Relaxed structures from a DFT study of an N vacancy near the interface of Si3N4 on Si(111)

They can include metastable forms and reference structures, such as a clean host or a free molecule. Learned potentials proposed many of the starting structures, and made any amorphous part.

A periodic cell (H50N165Si344, charge -1), relaxed in HSE06:
559
Lattice="11.5491 13.3358 0 -11.5491 13.3358 0 -0.9832 0.6514 26.3475" pbc="T T T"
Si -0.359 20.148 0.157
Si -4.148 19.835 0.415
Si 1.619 3.386 0.498
Si -4.111 6.502 0.462
Si -0.397 6.678 0.47
Si 1.601 16.722 0.491
Si 3.625 6.9 0.573
Si 3.633 20.271 0.552
Si -5.855 10.197 0.719
Si 1.804 10.157 0.662
Si 5.704 10.201 0.717
Si -0.301 13.593 0.733
Si 11.222 13.653 0.735
Si -6.252 16.927 0.71
Si 5.282 16.936 0.715
Si 1.807 23.578 0.653
Si -8.052 13.537 0.767
Si 3.495 13.519 0.776
Si -2.216 10.225 0.937
Si -2.198 23.555 0.921
Si -2.201 3.387 0.999
Si -2.192 16.578 1.012
Si 1.615 19.064 1.07
Si 1.65 5.682 1.19
Si -4.079 13.491 1.156
Si 7.494 13.518 1.152
Si -2.111 18.947 1.212
Si -0.169 22.356 1.242
Si -0.219 8.989 1.264
Si -4.064 8.847 1.395
Si 7.489 8.841 1.382
Si -7.863 9.109 1.45
Si 3.707 9.08 1.454
Si -9.96 12.431 1.508
Si 1.596 12.364 1.5
Si 5.472 12.402 1.547
Si -6.091 19.089 1.539
Si 5.451 19.101 1.531
Si -2.214 5.665 1.595
Si -6.095 12.389 1.562
Si -8.047 15.726 1.573
Si 3.483 15.724 1.566
Si -4.288 15.776 1.639
Si 7.268 15.812 1.61
Si -0.219 2.416 1.719
Si -0.188 15.686 1.716
Si -2.116 12.414 1.8
Si 9.438 12.41 1.795
Si 1.647 19.044 3.592
Si 1.677 5.69 3.672
Si -0.216 9.013 3.72
Si -2.174 19.082 3.703
Si -0.217 22.367 3.695
Si -4.097 8.984 3.796
Si 7.464 8.982 3.782
Si 3.647 9.051 3.815
Si 3.635 22.398 3.81
Si -2.194 5.716 3.933
Si -9.915 12.409 3.875
Si -6.067 12.412 3.9
Si 1.638 12.396 3.869
Si 5.49 12.412 3.888
Si -7.989 15.727 3.92
Si 3.554 15.731 3.91
Si 7.388 15.76 3.947
Si -6.025 19.077 3.893
Si 5.511 19.089 3.889
Si -0.242 2.387 4.029
Si -0.242 15.728 4.02
Si -4.166 15.76 3.963
Si -2.119 12.394 4.081
Si 9.429 12.393 4.077
Si 1.703 7.906 4.538
Si 1.69 21.242 4.511
Si 3.578 4.622 4.638
Si -2.144 7.954 4.623
Si 7.428 11.246 4.595
Si -7.977 11.276 4.62
Si -4.122 11.252 4.601
Si 3.579 11.271 4.613
Si -0.263 17.998 4.585
Si 3.546 17.974 4.598
Si -2.131 21.265 4.577
Si -0.227 4.634 4.656
Si -6.024 7.962 4.674
Si 5.54 7.954 4.67
Si -0.211 11.211 4.685
Si -6.062 14.627 4.724
Si -2.212 14.645 4.744
Si 1.67 14.599 4.744
Si 5.484 14.629 4.706
Si 9.334 14.643 4.747
Si -4.068 17.995 4.65
Si 7.419 17.967 4.715
Si -0.212 24.549 4.683
Si -9.874 14.602 4.753
Si 1.699 7.911 6.933
Si 1.691 21.245 6.91
Si -2.162 21.28 6.946
Si -0.254 4.612 7.023
Si -2.168 7.945 6.987
Si -6.034 7.96 7.027
Si 5.524 7.957 7.024
Si -7.961 11.278 6.961
Si -4.135 11.283 6.975
Si -0.231 11.274 7.025
Si 3.595 11.277 6.957
Si 7.416 11.28 6.969
Si -7.957 17.939 7.023
Si 3.578 17.946 6.994
Si -4.088 17.965 7.006
Si -0.257 17.955 6.965
Si -0.235 24.612 7.021
Si -4.108 4.62 7.057
Si -9.872 14.615 7.096
Si -6.039 14.628 7.069
Si -2.208 14.625 7.092
Si 1.679 14.612 7.088
Si 5.511 14.627 7.055
Si 9.338 14.622 7.095
Si 1.693 10.146 7.719
Si -2.194 10.18 7.714
Si -0.236 20.162 7.74
Si -2.193 23.507 7.701
Si 1.687 23.478 7.71
Si -4.111 6.846 7.791
Si -0.231 6.831 7.762
Si 3.613 6.813 7.802
Si -6.049 10.191 7.799
Si 5.504 10.187 7.798
Si -11.811 13.517 7.842
Si -7.94 13.474 7.805
Si -0.26 13.518 7.841
Si 3.61 13.474 7.8
Si -2.181 16.848 7.843
Si -5.998 16.862 7.844
Si 1.647 16.858 7.829
Si 5.522 16.855 7.848
Si 3.601 20.149 7.79
Si -4.096 20.18 7.774
Si -2.189 3.502 7.866
Si 1.659 3.517 7.856
Si -4.137 13.495 7.867
Si 7.407 13.491 7.863
Si -2.198 10.183 10.036
Si 1.689 10.18 10.043
Si -2.199 23.516 10.024
Si 1.685 23.513 10.033
Si -4.135 6.831 10.14
Si -0.233 6.82 10.11
Si -7.921 13.467 10.135
Si 3.629 13.467 10.134
Si -4.126 20.166 10.127
Si -0.235 20.152 10.092
Si -2.204 3.478 10.244
Si 1.647 3.522 10.232
Si 3.629 6.786 10.173
Si -6.054 10.191 10.162
Si 5.497 10.189 10.162
Si -11.806 13.554 10.212
Si -0.255 13.554 10.213
Si -2.2 16.819 10.227
Si 5.562 16.848 10.238
Si -5.971 16.854 10.236
Si 1.642 16.86 10.212
Si 3.622 20.121 10.16
Si -4.147 13.488 10.262
Si 7.399 13.485 10.257
Si -0.252 9.08 10.718
Si -0.255 22.411 10.707
Si 3.56 9.026 10.839
Si -4.102 9.068 10.836
Si -7.929 15.703 10.828
Si 3.606 15.701 10.833
Si -4.1 22.401 10.832
Si 3.557 22.361 10.829
Si -2.193 5.74 10.873
Si -9.858 12.394 10.872
Si -2.174 12.371 10.889
Si 1.693 12.396 10.879
Si 9.373 12.367 10.878
Si -2.191 19.075 10.872
Si 1.685 5.758 11.015
Si 1.68 19.093 11.004
Si -0.277 2.443 11.124
Si -6.074 12.366 11.112
Si 5.473 12.364 11.112
Si -0.277 15.783 11.115
Si -5.989 19.065 11.106
Si 5.545 19.06 11.101
Si -4.095 15.692 11.162
Si 7.442 15.687 11.161
Si -0.286 9.083 13.007
Si -0.287 22.417 12.995
Si -7.933 15.7 13.126
Si 3.602 15.697 13.134
Si 3.468 22.383 13.141
Si -2.199 5.803 13.193
Si 3.469 9.047 13.153
Si -4.156 9.083 13.153
Si -2.172 12.346 13.212
Si 9.376 12.346 13.2
Si -9.883 12.454 13.207
Si 1.667 12.453 13.216
Si -2.197 19.138 13.196
Si -4.154 22.419 13.151
Si 1.77 5.808 13.405
Si 1.769 19.142 13.396
Si -6.151 12.328 13.548
Si 5.396 12.323 13.55
Si 5.588 19.07 13.548
Si -0.297 2.569 13.562
Si -4.071 15.649 13.648
Si 7.465 15.642 13.642
Si -0.297 15.908 13.557
Si -5.943 19.077 13.557
Si -2.19 8.045 13.877
Si -0.203 11.257 13.896
Si -2.188 21.381 13.875
Si -0.204 24.591 13.882
Si -6.12 8.091 13.985
Si 5.433 8.098 14
Si -4.105 11.25 14.015
Si 7.447 11.251 14.01
Si -9.87 14.707 14.022
Si 1.669 14.705 14.032
Si 1.521 8.066 14.078
Si -7.896 17.827 14.085
Si 3.638 17.821 14.1
Si 1.521 21.401 14.068
Si -0.259 5.034 14.21
Si -8.163 11.124 14.164
Si 3.386 11.122 14.177
Si -0.255 18.372 14.209
Si -3.922 4.656 14.34
Si -2.01 14.401 14.304
Si 9.529 14.399 14.295
Si -6.214 14.564 14.336
Si 5.316 14.554 14.342
Si -3.904 17.992 14.365
H -3.925 11.052 15.486
H 7.631 11.057 15.48
N -1.88 8.221 15.596
N -6.167 8.698 15.605
N 5.389 8.714 15.619
N 0.145 11.225 15.634
N -1.875 21.554 15.593
N 0.141 24.556 15.62
N -9.565 14.786 15.726
N 1.96 14.789 15.739
N -7.996 17.225 15.687
N 3.523 17.224 15.706
N -0.559 5.873 15.82
N 1.027 8.433 15.798
N -8.553 10.451 15.802
N 2.999 10.452 15.818
H -4.391 15.496 15.832
H 7.086 15.488 15.806
N -0.541 19.206 15.824
N 1.03 21.767 15.788
N -1.694 13.594 15.868
N 9.833 13.577 15.854
N -3.475 4.808 16.036
H -2.188 9.113 15.966
H -2.183 22.445 15.966
N -6.741 14.589 16.063
N 4.781 14.574 16.07
N -3.433 18.13 16.059
H -5.409 8.364 16.193
H 6.153 8.388 16.204
Si -0.433 7.617 16.315
Si 1.326 10.107 16.325
Si -8.186 15.588 16.3
Si 3.344 15.582 16.315
Si -0.427 20.952 16.311
Si 1.324 23.44 16.311
H -10.004 14.133 16.377
H 1.535 14.122 16.385
Si -1.851 5.015 16.64
Si -7.244 9.574 16.611
Si 4.305 9.576 16.632
H -0.313 3.196 16.679
Si -0.582 12.4 16.671
H -0.274 16.513 16.721
Si -1.811 18.341 16.665
Si -0.592 25.729 16.654
N -4.356 15.585 16.845
N 7.148 15.589 16.816
N -1.288 3.397 16.856
N -1.238 16.738 16.928
Si -2.769 13.395 17.218
Si 8.76 13.362 17.201
N -4.489 13.024 17.27
N 7.039 13.014 17.277
Si -4.416 17.278 17.305
Si 7.089 17.282 17.269
Si -7.503 17.733 17.28
Si 4.008 17.73 17.303
Si -5.589 14.496 17.378
Si 5.939 14.49 17.384
H 3.247 7.624 17.519
H -3.366 7.902 17.54
H -8.033 12.411 17.537
N -5.898 17.943 17.513
N 5.615 17.955 17.519
H 3.218 20.975 17.503
H -3.359 21.209 17.543
H 3.521 12.413 17.585
H 2.017 5.435 17.66
N -6.316 10.573 17.652
N 5.224 10.571 17.687
N -1.876 11.929 17.682
N -10.902 13.057 17.711
N 0.658 13.051 17.739
H 1.959 18.725 17.699
N -1.882 25.247 17.669
N 3.675 8.503 17.796
N 3.67 21.842 17.777
N -8.284 16.218 17.879
N 3.258 16.201 17.9
N 2.954 5.536 18.032
N -0.709 8.16 18.047
N 0.996 10.398 18.026
Si -4.924 11.51 18.023
Si 6.616 11.505 18.048
N -0.704 21.501 18.043
N 0.992 23.735 18.012
N 2.892 18.84 18.073
N -1.992 5.823 18.155
H -11.255 13.876 18.197
H 0.303 13.872 18.221
N -1.953 19.156 18.175
Si -1.92 2.722 18.288
Si -2.278 7.449 18.398
N 9.378 14.381 18.433
Si -1.881 16.078 18.363
Si -2.265 20.778 18.404
N -3.691 10.367 18.532
N 7.853 10.359 18.536
N -8.327 12.15 18.471
N 3.225 12.147 18.516
N -2.129 14.395 18.461
N -3.388 3.622 18.646
Si -9.99 11.936 18.684
Si 1.56 11.928 18.718
N -3.356 16.972 18.701
H -1.519 5.375 18.93
H -1.439 18.731 18.937
Si 0.09 9.339 19.044
N -6.422 14.771 18.999
N 5.126 14.766 19.023
Si 0.089 22.68 19.04
Si -7.092 11.156 19.147
Si -2.302 11.225 19.149
Si -2.304 24.551 19.143
H 0.136 3.521 19.156
Si 4.458 11.149 19.188
Si -7.117 8.376 19.291
Si 4.45 8.376 19.306
H 0.143 16.894 19.282
N -0.612 2.901 19.431
N -5.423 8.117 19.38
Si -7.788 15.896 19.442
N -5.409 21.444 19.384
N -5.664 12.066 19.457
N 5.891 12.061 19.494
H -4.212 14.42 19.522
H 7.323 14.42 19.539
Si 3.755 15.891 19.466
N -0.616 16.282 19.545
Si 3.084 5.574 19.744
Si -4.204 9.259 19.677
Si -4.194 22.584 19.686
Si 3.042 18.905 19.784
Si 8.682 14.007 19.942
H -9.901 15.04 19.906
H 1.63 15.067 19.944
N -3.076 7.783 19.996
N -1.198 10.159 20.01
Si -2.86 14.019 19.953
N -3.062 21.114 20
N -1.202 23.494 20.011
Si -5.985 13.576 20.142
N 3.683 20.46 20.13
Si -3.766 4.179 20.183
N 3.714 7.121 20.151
N -7.418 9.822 20.238
Si 5.584 13.581 20.174
Si -3.742 17.533 20.244
N -4.946 5.419 20.305
N 4.136 9.806 20.272
N -2.951 12.339 20.324
N 8.589 12.331 20.308
N -7.487 17.492 20.262
N 4.056 17.496 20.289
N -4.951 18.749 20.305
N 1.19 8.993 20.355
N -10.037 11.971 20.411
N 1.184 22.341 20.357
N 1.534 6.103 20.535
Si -4.72 7.02 20.481
N 1.518 11.954 20.452
N -9.112 15.319 20.48
N 2.43 15.328 20.511
Si -4.707 20.345 20.488
N 1.51 19.451 20.635
Si 2.212 7.683 20.835
H -2.471 7.892 20.815
H -2.455 21.22 20.818
N -2.271 4.526 20.939
Si 2.204 21.032 20.851
Si -1.181 3.16 21.007
Si -1.213 16.535 21.119
N -2.28 17.926 21.058
N -4.331 9.94 21.213
N 7.224 9.924 21.224
N -7.191 12.937 21.23
N -2.411 15.173 21.167
N 9.165 15.156 21.152
N 6.766 16.575 21.237
Si -6.055 17.745 21.229
Si 5.501 17.752 21.234
N 4.377 12.958 21.269
N -4.785 16.579 21.263
Si 1.369 23.835 21.347
Si 1.378 10.473 21.378
N -5.011 13.983 21.527
Si -8.792 12.519 21.591
Si 2.777 12.503 21.626
N 6.577 13.988 21.567
Si 7.738 11.546 21.707
Si -3.792 11.55 21.716
N 0.329 3.91 21.785
Si -1.324 10.098 21.789
Si -1.322 23.459 21.797
Si 0.667 5.569 21.901
N 0.325 17.293 21.888
Si 3.787 9.636 22.043
Si -7.758 9.678 22.004
Si -3.973 15.271 21.971
Si 7.61 15.3 21.974
Si 0.671 18.943 22.055
N -5.018 7.362 22.153
Si -9.489 15.301 22.195
Si 2.071 15.292 22.226
N -4.975 20.678 22.16
N -8.803 10.947 22.311
N 2.759 10.925 22.34
N 2.733 8.255 22.382
N 2.786 21.624 22.359
Si -2.118 5.04 22.529
N -0.835 6.204 22.525
Si -4.936 8.987 22.544
N 0.162 10.426 22.523
Si -6.075 13.12 22.537
N 0.161 23.852 22.497
N -2.413 11.164 22.603
Si 5.496 13.139 22.573
Si -4.908 22.301 22.564
N -2.427 24.522 22.591
N -9.148 13.677 22.74
Si -2.153 18.375 22.692
N -1.929 8.695 22.761
N 2.439 13.672 22.773
N -0.831 19.516 22.815
N -1.885 22.062 22.826
N -6.397 18.311 22.861
N 5.189 18.325 22.881
N -6.454 9.586 23.044
N -5.003 11.905 22.994
N 6.531 11.886 22.998
H 2.606 5.473 23.108
N 5.107 9.536 23.066
H 2.677 18.923 23.12
N 0.59 15.22 23.192
N -10.955 15.261 23.191
N -8.23 16.016 23.235
N -3.488 5.516 23.326
N 1.687 5.877 23.279
N 3.33 16.025 23.266
N -1.6 3.615 23.404
Si -5.087 6.116 23.397
N -1.651 16.844 23.419
N 1.761 19.296 23.359
Si -5.134 19.442 23.41
Si 0.098 3.528 23.494
Si 0.051 16.805 23.534
N -3.554 18.785 23.466
Si -1.059 7.471 23.657
N -3.769 15.095 23.651
N 7.814 15.244 23.67
Si 1.979 7.531 23.781
Si -2.632 9.921 23.792
Si -0.985 20.92 23.829
Si 2.063 20.96 23.788
Si -2.612 23.31 23.814
N -6.625 13.858 23.981
N 4.975 13.909 24.014
Si -8.272 14.4 24.007
Si 3.309 14.407 24.035
Si -7.161 17.162 23.998
Si 4.391 17.188 24.014
N 0.433 8.199 24.139
N -4.253 9.543 24.077
Si -5.588 10.672 24.066
Si 5.959 10.651 24.073
N 0.544 21.675 24.11
N -4.23 22.887 24.09
Si 0.199 9.935 24.182
Si 0.248 23.397 24.162
Si -2.421 2.672 24.592
Si -5.226 14.786 24.553
Si 6.363 14.867 24.566
Si -2.472 15.84 24.591
N -5.973 16.253 24.849
N -1.368 10.159 24.912
Si -10.962 15.05 24.9
Si 0.588 14.989 24.901
N 5.604 16.322 24.882
N -1.324 23.624 24.891
Si -3.189 5.704 25.008
H 3.932 7.854 24.971
H 2.041 11.167 24.973
H -9.471 11.293 24.993
H 3.986 21.414 25.003
N -1.858 6.871 25.135
N -5.045 19.774 25.124
N 0.63 3.49 25.165
N -4.807 6.455 25.159
N 2.966 7.623 25.177
H -6.613 12.242 25.217
H 4.953 12.248 25.217
N 0.612 16.774 25.177
H -5.277 16.887 25.234
H 6.285 16.998 25.224
Si -3.437 18.82 25.22
N 3.055 21.057 25.179
N 1.143 10.814 25.273
H -1.404 11.084 25.32
N -1.181 14.7 25.344
H -8.152 18.876 25.325
H 3.358 18.89 25.331
N 1.17 24.284 25.267
H -1.365 24.551 25.292
N -1.197 1.474 25.355
N -6.471 11.246 25.385
N 5.071 11.248 25.378
N -9.391 14.326 25.376
N 2.174 14.303 25.385
N -7.684 17.98 25.398
N 3.88 18.027 25.404
N -3.004 4.038 25.599
H -3.969 13.217 25.619
H 7.672 13.33 25.611
N -3.168 17.062 25.619
H -3.389 11.257 25.845
H 8.156 11.278 25.837
N -4.553 14.004 25.864
N 7.08 14.108 25.868
